Relaxed surfaces of LaGa2Ir2 (P4/nmm)

Miller indices refer to the conventional cell with roughly a = 4.3 Å, c = 9.9 Å. A slab's termination, or an adsorbate's site, needn't be the most stable one. Unless it was free, the lattice is the bulk crystal's, which may come from another functional.

A (112) slab (16 Ga, 16 Ir and 8 La atoms), relaxed in r2SCAN:
40
Lattice="6.0962 0 0 0 11.8717 0 0 0 24.8081" pbc="T T F"
Ga 0 4.376 7.878
Ir 0 10.737 8.169
Ga 1.412 8.724 8.363
Ga 4.684 8.724 8.363
La 3.048 5.683 8.531
La 3.048 11.827 8.533
Ir 1.775 2.865 8.724
Ir 4.322 2.865 8.724
Ir 0 6.704 8.803
Ga 0 1.166 9.142
Ir 3.048 9.133 10.212
Ga 3.048 3.326 10.806
Ga 1.413 7.247 10.893
Ga 4.683 7.247 10.893
La 0 10.346 10.946
Ir 1.548 1.291 11.162
Ir 4.548 1.291 11.162
La 0 4.229 11.181
Ga 3.048 11.203 11.695
Ir 3.048 5.563 11.818
Ir 0 7.224 12.99
Ga 0 1.584 13.113
La 3.048 8.558 13.627
Ir 1.5 11.496 13.646
Ir 4.596 11.496 13.646
La 3.048 2.441 13.862
Ga 1.635 5.54 13.916
Ga 4.461 5.54 13.916
Ga 0 9.461 14.002
Ir 0 3.654 14.597
Ga 3.048 11.62 15.667
Ir 3.048 6.083 16.005
Ir 1.273 9.922 16.084
Ir 4.823 9.922 16.084
La 0 0.96 16.275
La 0 7.104 16.277
Ga 1.636 4.063 16.445
Ga 4.461 4.063 16.445
Ir 3.048 2.05 16.639
Ga 3.048 8.411 16.93

A (001) slab (16 Ga, 16 Ir and 8 La atoms), relaxed in r2SCAN with the first 22 atoms held:
40
Lattice="4.3107 0 0 0 8.6214 0 0 0 36.0139" pbc="T T F"
La 1.078 3.233 12.706
La 1.078 7.544 12.706
Ir 3.233 1.078 14.035
Ir 3.233 5.388 14.035
Ga 1.078 1.078 15.356
Ga 3.233 3.233 15.356
Ga 1.078 5.388 15.356
Ga 3.233 7.544 15.356
Ir 1.078 3.233 16.678
Ir 1.078 7.544 16.678
La 3.233 1.078 18.007
La 3.233 5.388 18.007
Ga 1.078 3.233 19.19
Ga 1.078 7.544 19.19
Ir 1.078 1.078 20.45
Ir 3.233 3.233 20.45
Ir 1.078 5.388 20.45
Ir 3.233 7.544 20.45
Ga 3.233 1.078 21.71
Ga 3.233 5.388 21.71
La 1.078 3.233 22.893
La 1.078 7.544 22.893
La 3.233 1.078 8.201
Ga 1.078 3.374 8.976
Ga 1.078 7.403 8.976
Ir 1.078 1.078 10.183
Ir 3.233 3.214 10.246
Ir 3.233 7.563 10.246
Ir 1.078 5.388 10.332
Ga 3.233 1.078 11.536
Ga 3.233 5.388 11.519
Ir 3.233 5.388 24.17
Ir 3.233 1.078 24.282
Ga 1.078 5.388 25.406
Ga 3.233 3.218 25.54
Ga 3.233 7.559 25.54
Ga 1.078 1.078 25.699
Ir 1.078 3.392 26.842
Ir 1.078 7.385 26.842
La 3.233 5.388 27.819

A (101) slab (12 Ga, 12 Ir and 6 La atoms), relaxed in r2SCAN:
30
Lattice="4.3107 0 0 0 11.0615 0 0 0 27.4686" pbc="T T F"
La 1.078 2.251 8.132
Ga 1.078 9.867 8.807
Ir 3.233 4.192 9.033
Ga 1.078 5.468 8.961
Ir 3.233 11.027 9.271
Ir 1.078 7.691 10.156
Ga 3.233 2.152 10.401
Ga 3.233 8.905 10.644
Ir 1.078 3.38 10.84
La 3.233 5.708 11.559
La 1.078 0.255 11.814
Ga 1.078 8.07 12.65
Ir 3.233 2.611 12.817
Ir 3.233 9.273 13.202
Ga 1.078 3.828 13.289
Ga 3.233 0.514 14.179
Ir 1.078 6.131 14.267
Ir 1.078 1.731 14.651
Ga 3.233 7.333 14.819
La 3.233 4.087 15.655
La 1.078 9.695 15.91
Ir 3.233 0.962 16.628
Ga 1.078 6.499 16.825
Ga 1.078 2.19 17.068
Ir 3.233 7.713 17.312
Ir 1.078 4.376 18.197
Ir 1.078 0.15 18.435
Ga 3.233 9.935 18.507
Ga 3.233 5.536 18.661
La 3.233 2.091 19.336

A (100) slab (12 Ga, 12 Ir and 6 La atoms), relaxed in r2SCAN:
30
Lattice="4.3107 0 0 0 10.187 0 0 0 26.4167" pbc="T T F"
Ga 3.233 6.247 7.599
Ga 1.078 9.928 7.761
La 3.233 2.862 7.97
Ir 3.233 8.712 7.955
Ir 1.078 5.11 8.069
Ir 1.078 1.309 9.757
La 1.078 7.482 9.88
Ga 3.233 10.137 9.971
Ga 1.078 3.766 10.099
Ir 3.233 5.053 10.063
Ga 1.078 0.02 11.966
La 3.233 2.57 12.134
Ir 1.078 5.117 12.167
Ga 3.233 6.432 12.167
Ir 3.233 8.935 12.227
Ir 1.078 1.252 14.19
Ga 1.078 3.754 14.25
Ir 3.233 5.07 14.249
La 1.078 7.617 14.282
Ga 3.233 10.166 14.451
Ga 3.233 6.421 16.318
Ga 1.078 0.05 16.446
Ir 1.078 5.134 16.354
La 3.233 2.705 16.537
Ir 3.233 8.878 16.66
Ir 3.233 5.077 18.347
La 1.078 7.325 18.447
Ir 1.078 1.475 18.462
Ga 3.233 0.259 18.656
Ga 1.078 3.94 18.817

A (103) slab (16 Ga, 16 Ir and 8 La atoms), relaxed in r2SCAN:
40
Lattice="4.3107 0 0 0 16.4624 0 0 0 24.9761" pbc="T T F"
Ga 1.078 10.42 7.997
Ga 3.233 16.26 8.023
Ir 3.233 2.243 8.097
Ir 1.078 7.929 8.266
La 3.233 5.611 8.564
La 1.078 13.73 8.642
Ga 1.078 3.163 8.702
Ir 3.233 11.277 8.897
Ir 1.078 0.527 9.041
Ga 3.233 8.792 9.229
Ir 3.233 15.263 10.349
Ga 1.078 7.203 10.595
Ir 1.078 4.68 10.758
Ga 3.233 12.814 10.826
La 3.233 2.129 10.914
Ga 1.078 16.147 11.348
La 1.078 10.434 11.382
Ir 3.233 7.976 11.65
Ir 1.078 13.652 11.761
Ga 3.233 5.469 11.871
Ga 1.078 3.752 13.105
Ir 3.233 12.031 13.215
Ir 1.078 1.245 13.326
Ga 3.233 9.537 13.628
La 3.233 15.249 13.594
La 1.078 7.092 14.062
Ga 1.078 12.87 14.15
Ir 3.233 4.541 14.218
Ga 3.233 2.018 14.381
Ir 1.078 10.42 14.627
Ga 1.078 0.429 15.747
Ir 3.233 8.694 15.935
Ir 1.078 14.407 16.079
Ga 3.233 6.058 16.274
La 3.233 11.954 16.334
La 1.078 3.61 16.412
Ir 3.233 1.292 16.71
Ir 1.078 6.978 16.879
Ga 1.078 9.423 16.953
Ga 3.233 15.263 16.979
